Relaxed structures: Ra2AsI

In Ra2AsI, a fraction x of the Ra atoms was replaced by Ba. Every composition used one cell of 12 atoms with 6 of these sites, and the atoms and the lattice relaxed.

Ra2AsI (R-3m), relaxed in SOGGA (VASP):
{"group": "R-3m", "cell": {"a": 4.885, "c": 25.22}, "sites": [["As", "3a", 0, 0, 0], ["I", "3b", 0, 0, 0.5], ["Ra", "6c", 0, 0, 0.2645]]}

Ba2Ra4As3I3 (P-1), relaxed in PBEsol (our DFT code):
{"group": "P-1", "cell": {"a": 8.411, "b": 8.411, "c": 8.813, "alpha": 99.11, "beta": 99.17, "gamma": 119.99}, "sites": [["As", "1d", 0.5, 0, 0], ["As", "2i", 0.1624, 0.3253, 0.9995], ["Ba", "2i", 0.1007, 0.9328, 0.7993], ["I", "1g", 0, 0.5, 0.5], ["I", "2i", 0.3201, 0.1597, 0.4992], ["Ra", "2i", 0.237, 0.7348, 0.2085], ["Ra", "2i", 0.4303, 0.5966, 0.7914]]}

Ba2Ra4As3I3 (P-1), relaxed in r2SCAN (our DFT code):
{"group": "P-1", "cell": {"a": 8.549, "b": 8.55, "c": 8.972, "alpha": 99.1, "beta": 99.15, "gamma": 120.0}, "sites": [["As", "1d", 0.5, 0, 0], ["As", "2i", 0.1629, 0.326, 0], ["Ba", "2i", 0.1016, 0.9341, 0.8024], ["I", "1g", 0, 0.5, 0.5], ["I", "2i", 0.3211, 0.1603, 0.4995], ["Ra", "2i", 0.236, 0.7342, 0.2063], ["Ra", "2i", 0.4308, 0.5973, 0.7937]]}

Ba4Ra2As3I3 (P-1), relaxed in PBEsol (our DFT code):
{"group": "P-1", "cell": {"a": 8.331, "b": 8.332, "c": 8.716, "alpha": 99.12, "beta": 99.18, "gamma": 120.0}, "sites": [["As", "1d", 0.5, 0, 0], ["As", "2i", 0.1708, 0.3414, 0.0005], ["Ba", "2i", 0.2338, 0.7357, 0.2034], ["Ba", "2i", 0.4325, 0.5996, 0.7966], ["I", "1g", 0, 0.5, 0.5], ["I", "2i", 0.3469, 0.1736, 0.5007], ["Ra", "2i", 0.0952, 0.9306, 0.7888]]}

Ba4Ra2As3I3 (P-1), relaxed in r2SCAN (our DFT code):
{"group": "P-1", "cell": {"a": 8.469, "b": 8.469, "c": 8.877, "alpha": 71.49, "beta": 80.83, "gamma": 60.0}, "sites": [["As", "1e", 0.5, 0.5, 0], ["As", "2i", 0.1703, 0.1594, 0], ["Ba", "2i", 0.1671, 0.8993, 0.7995], ["Ba", "2i", 0.4986, 0.2345, 0.7995], ["I", "1f", 0.5, 0, 0.5], ["I", "2i", 0.173, 0.6731, 0.4995], ["Ra", "2i", 0.165, 0.431, 0.2091]]}

Ba4Ra2As3I3 (P-1), relaxed in SOGGA (VASP):
{"group": "P-1", "cell": {"a": 8.303, "b": 8.304, "c": 8.675, "alpha": 99.11, "beta": 99.21, "gamma": 120.0}, "sites": [["As", "1d", 0.5, 0, 0], ["As", "2i", 0.1709, 0.3416, 0.0005], ["Ba", "2i", 0.2341, 0.7359, 0.2043], ["Ba", "2i", 0.4324, 0.5997, 0.7958], ["I", "1g", 0, 0.5, 0.5], ["I", "2i", 0.3471, 0.1736, 0.5008], ["Ra", "2i", 0.0948, 0.9304, 0.7882]]}

Ba5RaAs3I3 (Cm), relaxed in PBEsol (our DFT code):
{"group": "Cm", "cell": {"a": 8.291, "b": 14.359, "c": 8.668, "beta": 108.6}, "sites": [["As", "2a", 0.3365, 0, 0.9975], ["As", "4b", 0.3304, 0.3314, 0.9971], ["Ba", "2a", 0.0984, 0.5, 0.7938], ["Ba", "4b", 0.0679, 0.3331, 0.2035], ["Ba", "4b", 0.0977, 0.1659, 0.7938], ["I", "2a", 0.3276, 0.5, 0.5025], ["I", "4b", 0.3377, 0.1699, 0.5031], ["Ra", "2a", 0.0704, 0, 0.2112]]}

Ba5RaAs3I3 (Cm), relaxed in r2SCAN (our DFT code):
{"group": "Cm", "cell": {"a": 8.428, "b": 14.597, "c": 8.83, "beta": 108.56}, "sites": [["As", "2a", 0.3361, 0, 0.9973], ["As", "4b", 0.3306, 0.3315, 0.9975], ["Ba", "2a", 0.0994, 0.5, 0.7966], ["Ba", "4b", 0.0669, 0.3332, 0.2006], ["Ba", "4b", 0.0985, 0.166, 0.7965], ["I", "2a", 0.3278, 0.5, 0.5024], ["I", "4b", 0.3374, 0.1698, 0.5027], ["Ra", "2a", 0.0697, 0, 0.2091]]}

Ba2AsI (R-3m), relaxed in HSE06 (our DFT code):
{"group": "R-3m", "cell": {"a": 4.838, "c": 25.008}, "sites": [["As", "3a", 0, 0, 0], ["Ba", "6c", 0, 0, 0.2658], ["I", "3b", 0, 0, 0.5]]}

Ba2AsI (R-3m), relaxed in SOGGA (VASP):
{"group": "R-3m", "cell": {"a": 4.747, "c": 24.386}, "sites": [["As", "3a", 0, 0, 0], ["Ba", "6c", 0, 0, 0.2643], ["I", "3b", 0, 0, 0.5]]}
